Relaxed surfaces of ZrAl8C7 (R-3m)

Miller indices refer to the conventional cell with roughly a = 3.3 Å, c = 57.8 Å. A slab's termination, or an adsorbate's site, needn't be the most stable one. Unless it was free, the lattice is the bulk crystal's, which may come from another functional.

A (0001) slab with N added as an adsorbate (Al24C21NZr3), relaxed in RPBE with the first 36 atoms held:
49
Lattice="0 5.8479 0 -5.0644 2.9239 0 0 0 32.6291" pbc="T T F"
Al 0 0 6.351
Al -1.688 2.924 6.351
Al -3.376 5.848 6.351
C -1.688 0.975 6.556
C -3.376 3.899 6.556
C 0 3.899 6.556
Al -1.688 0.975 8.525
Al -3.376 3.899 8.525
Al 0 3.899 8.525
C 0 0 9.538
C -1.688 2.924 9.538
C -3.376 5.848 9.538
Al -3.376 1.949 10.547
Al 0 1.949 10.547
Al -1.688 4.873 10.547
C -3.376 1.949 12.486
C 0 1.949 12.486
C -1.688 4.873 12.486
Al 0 0 12.827
Al -1.688 2.924 12.827
Al -3.376 5.848 12.827
Al -3.376 1.949 14.694
Al 0 1.949 14.694
Al -1.688 4.873 14.694
C 0 0 15.016
C -1.688 2.924 15.016
C -3.376 5.848 15.016
Al 0 0 16.969
Al -1.688 2.924 16.969
Al -3.376 5.848 16.969
C -3.376 1.949 17.9
C 0 1.949 17.9
C -1.688 4.873 17.9
Zr -1.688 0.975 19.286
Zr -3.376 3.899 19.286
Zr 0 3.899 19.286
C -5.054 2.93 20.69
C -3.376 5.836 20.69
C -1.691 2.926 20.789
Al -5.053 4.867 21.548
Al -1.676 4.931 21.608
Al -3.42 7.758 21.608
C -0.098 2.006 23.516
C -1.692 4.93 23.612
C -3.427 7.772 23.612
Al -1.854 3.02 23.687
Al -0.005 5.8 23.993
Al -3.337 5.876 23.993
N -4.606 4.609 24.762

A (0001) slab with N added as an adsorbate (Al24C21NZr3), relaxed in RPBE with the first 36 atoms held:
49
Lattice="0 5.8479 0 -5.0644 2.9239 0 0 0 32.6291" pbc="T T F"
Al 0 0 6.349
Al -1.688 2.924 6.349
Al -3.376 5.848 6.349
C -3.376 1.949 6.539
C 0 1.949 6.539
C -1.688 4.873 6.539
Al -3.376 1.949 8.523
Al 0 1.949 8.523
Al -1.688 4.873 8.523
C 0 0 9.457
C -1.688 2.924 9.457
C -3.376 5.848 9.457
Zr -1.688 0.975 10.843
Zr -3.376 3.899 10.843
Zr 0 3.899 10.843
C -3.376 1.949 12.229
C 0 1.949 12.229
C -1.688 4.873 12.229
Al 0 0 13.16
Al -1.688 2.924 13.16
Al -3.376 5.848 13.16
C 0 0 15.113
C -1.688 2.924 15.113
C -3.376 5.848 15.113
Al -3.376 1.949 15.435
Al 0 1.949 15.435
Al -1.688 4.873 15.435
Al 0 0 17.302
Al -1.688 2.924 17.302
Al -3.376 5.848 17.302
C -3.376 1.949 17.643
C 0 1.949 17.643
C -1.688 4.873 17.643
Al -3.376 1.949 19.582
Al 0 1.949 19.582
Al -1.688 4.873 19.582
C -5.063 2.929 20.586
C -1.69 2.923 20.645
C -3.371 5.846 20.586
Al -5.058 6.826 21.541
Al -3.428 3.929 21.633
Al -1.687 6.763 21.633
C -0.111 3.835 23.439
C -3.454 3.891 23.622
C -1.733 6.758 23.622
Al -1.853 2.828 23.777
Al -3.405 5.814 24.005
Al -0.044 5.84 24.005
N -4.72 7.021 24.784

A (0001) slab with N added as an adsorbate (Al24C21NZr3), relaxed in RPBE with the first 36 atoms held:
49
Lattice="0 5.8479 0 -5.0644 2.9239 0 0 0 32.6291" pbc="T T F"
Al 0 0 6.349
Al -1.688 2.924 6.349
Al -3.376 5.848 6.349
C -3.376 1.949 6.539
C 0 1.949 6.539
C -1.688 4.873 6.539
Al -3.376 1.949 8.523
Al 0 1.949 8.523
Al -1.688 4.873 8.523
C 0 0 9.457
C -1.688 2.924 9.457
C -3.376 5.848 9.457
Zr -1.688 0.975 10.843
Zr -3.376 3.899 10.843
Zr 0 3.899 10.843
C -3.376 1.949 12.229
C 0 1.949 12.229
C -1.688 4.873 12.229
Al 0 0 13.16
Al -1.688 2.924 13.16
Al -3.376 5.848 13.16
C 0 0 15.113
C -1.688 2.924 15.113
C -3.376 5.848 15.113
Al -3.376 1.949 15.435
Al 0 1.949 15.435
Al -1.688 4.873 15.435
Al 0 0 17.302
Al -1.688 2.924 17.302
Al -3.376 5.848 17.302
C -3.376 1.949 17.643
C 0 1.949 17.643
C -1.688 4.873 17.643
Al -3.376 1.949 19.582
Al 0 1.949 19.582
Al -1.688 4.873 19.582
C -1.674 2.916 20.594
C -0.014 5.84 20.595
C -3.377 5.864 20.594
Al -3.375 3.899 21.463
Al -0.002 3.897 21.678
Al -1.69 6.822 21.678
C -3.384 3.894 23.309
C -0.006 3.894 23.704
C -1.695 6.819 23.704
Al -1.693 2.919 24.017
Al -3.383 5.846 24.017
Al -0.008 5.843 24.016
N -3.375 3.899 24.753
